Relaxed structures: Pnnm InS(010) on Fd-3m Ge(111)

3 cells of InS(010) on 4 of Ge(111), with [001] along [10-1]; the film is strained by +2.9% and +1.2% in the plane and −0.5% along its normal. The learned potential PET-MAD placed the film on the substrate, for up to three pairs of terminations. DFT then relaxed up to 6 Å on each side of the interface, with the rest of the substrate held and the rest of the film rigid, and the same atoms of each slab alone.

The interface (56 Ge, 4 H, 30 In and 30 S atoms), relaxed in r2SCAN+rVV10:
120
Lattice="4.0008 0 0 0 13.8592 0 0 0 64" pbc="T T F"
H 2.011 1.156 7.247
H 0.011 4.621 7.247
H 2.011 8.085 7.247
H 0.011 11.55 7.247
Ge 2.009 1.157 8.789
Ge 0.009 4.622 8.789
Ge 2.009 8.086 8.789
Ge 0.009 11.551 8.789
Ge 0.008 2.312 9.568
Ge 2.008 5.776 9.568
Ge 0.008 9.241 9.568
Ge 2.008 12.706 9.568
Ge 0.007 2.311 12.013
Ge 2.008 5.775 12.013
Ge 0.007 9.24 12.013
Ge 2.008 12.705 12.013
Ge 0.007 0 12.835
Ge 2.007 3.465 12.835
Ge 0.007 6.93 12.835
Ge 2.007 10.395 12.835
Ge 0 0 15.284
Ge 2 3.465 15.284
Ge 0 6.93 15.284
Ge 2 10.394 15.284
Ge 2 1.155 16.101
Ge 0 4.62 16.101
Ge 2 8.085 16.101
Ge 0 11.549 16.101
Ge 2 1.155 18.55
Ge 0 4.62 18.55
Ge 2 8.085 18.55
Ge 0 11.549 18.55
Ge 0 2.31 19.367
Ge 2 5.775 19.367
Ge 0 9.239 19.367
Ge 2 12.704 19.367
Ge 0 2.31 21.817
Ge 2 5.775 21.817
Ge 0 9.239 21.817
Ge 2 12.704 21.817
Ge 0 0 22.634
Ge 2 3.465 22.634
Ge 0 6.93 22.634
Ge 2 10.394 22.634
Ge 4 13.848 25.048
Ge 2 3.466 25.077
Ge 4 6.964 25.143
Ge 1.999 10.377 25.095
Ge 1.999 1.14 25.838
Ge 4 4.624 25.89
Ge 4 11.554 25.86
Ge 1.999 8.105 26.063
Ge 1.999 1.084 28.265
Ge 3.999 4.641 28.337
Ge 3.999 11.681 28.279
Ge 1.998 8.165 28.615
Ge 3.999 2.264 28.982
Ge 1.999 5.752 29.182
Ge 3.998 9.465 29.284
Ge 1.998 12.712 29.268
S 4 1.609 31.193
S 2.003 5.28 31.374
S 3.998 10.146 31.499
In 1.999 11.888 31.841
In 1.999 2.869 32.133
In 0.004 7.228 32.447
In 2.005 8.345 34.534
In 2 12.821 34.576
In 2.002 3.699 34.696
S 0 0.593 34.91
S 0.001 5.268 34.92
S 0.003 10.046 34.95
S 2.002 2.977 37.018
S 2.002 7.597 37.018
S 2.002 12.217 37.018
In 0.003 1.409 37.378
In 0.003 6.029 37.378
In 0.003 10.649 37.378
In 0.001 0.308 39.934
In 0.001 4.928 39.934
In 0.001 9.547 39.934
S 2.003 3.36 40.294
S 2.003 7.979 40.294
S 2.003 12.599 40.294
S 0.002 1.049 42.341
S 0.002 5.669 42.341
S 0.002 10.288 42.341
In 2.001 2.619 42.699
In 2.001 7.239 42.699
In 2.001 11.858 42.699
In 2.003 3.717 45.259
In 2.003 8.336 45.259
In 2.003 12.956 45.259
S 0.001 0.664 45.618
S 0.001 5.284 45.618
S 0.001 9.903 45.618
S 2.002 2.977 47.664
S 2.002 7.597 47.664
S 2.002 12.217 47.664
In 0.003 1.409 48.023
In 0.003 6.029 48.023
In 0.003 10.649 48.023
In 0.001 0.308 50.58
In 0.001 4.928 50.58
In 0.001 9.547 50.58
S 2.003 3.36 50.94
S 2.003 7.979 50.94
S 2.003 12.599 50.94
S 0.004 1.039 53.011
S 0.004 5.659 53.011
S 0.004 10.278 53.011
In 2.005 2.614 53.339
In 2.005 7.234 53.339
In 2.005 11.854 53.339
In 1.991 4.041 55.723
In 1.991 8.661 55.723
In 1.991 13.28 55.723
S 3.994 0.398 56.743
S 3.994 5.018 56.743
S 3.994 9.638 56.743

The strained slab of Pnnm InS(010) alone (30 In and 30 S atoms), relaxed in r2SCAN+rVV10:
60
Lattice="4.0008 0 0 0 13.8592 0 0 0 40.32" pbc="T T F"
S 3.379 2.745 7.113
S 0.91 6.252 7.423
S 3.128 9.998 7.942
In 1.37 3.602 8.177
In 2.906 7.387 8.388
In 1.125 10.871 9.285
In 1.923 3.66 10.971
In 2.264 7.826 11.031
In 1.859 12.97 11.033
S 3.869 0.661 11.325
S 3.936 5.297 11.437
S 0.192 9.601 11.433
S 2.004 2.93 13.451
S 2.004 7.55 13.451
S 2.004 12.17 13.451
In 0.006 1.362 13.81
In 0.006 5.982 13.81
In 0.006 10.601 13.81
In 0.003 0.261 16.367
In 0.003 4.88 16.367
In 0.003 9.5 16.367
S 2.005 3.312 16.727
S 2.005 7.932 16.727
S 2.005 12.552 16.727
S 0.004 1.002 18.773
S 0.004 5.622 18.773
S 0.004 10.241 18.773
In 2.003 2.572 19.132
In 2.003 7.192 19.132
In 2.003 11.812 19.132
In 2.006 3.67 21.691
In 2.006 8.289 21.691
In 2.006 12.909 21.691
S 0.003 0.617 22.051
S 0.003 5.237 22.051
S 0.003 9.856 22.051
S 2.004 2.93 24.096
S 2.004 7.55 24.096
S 2.004 12.17 24.096
In 0.006 1.362 24.456
In 0.006 5.982 24.456
In 0.006 10.601 24.456
In 0.003 0.261 27.012
In 0.003 4.88 27.012
In 0.003 9.5 27.012
S 2.005 3.312 27.372
S 2.005 7.932 27.372
S 2.005 12.552 27.372
S 0.007 0.992 29.443
S 0.007 5.612 29.443
S 0.007 10.232 29.443
In 2.007 2.567 29.772
In 2.007 7.187 29.772
In 2.007 11.807 29.772
In 1.994 3.994 32.155
In 1.994 8.614 32.155
In 1.994 13.233 32.155
S 3.996 0.351 33.175
S 3.996 4.971 33.175
S 3.996 9.591 33.175
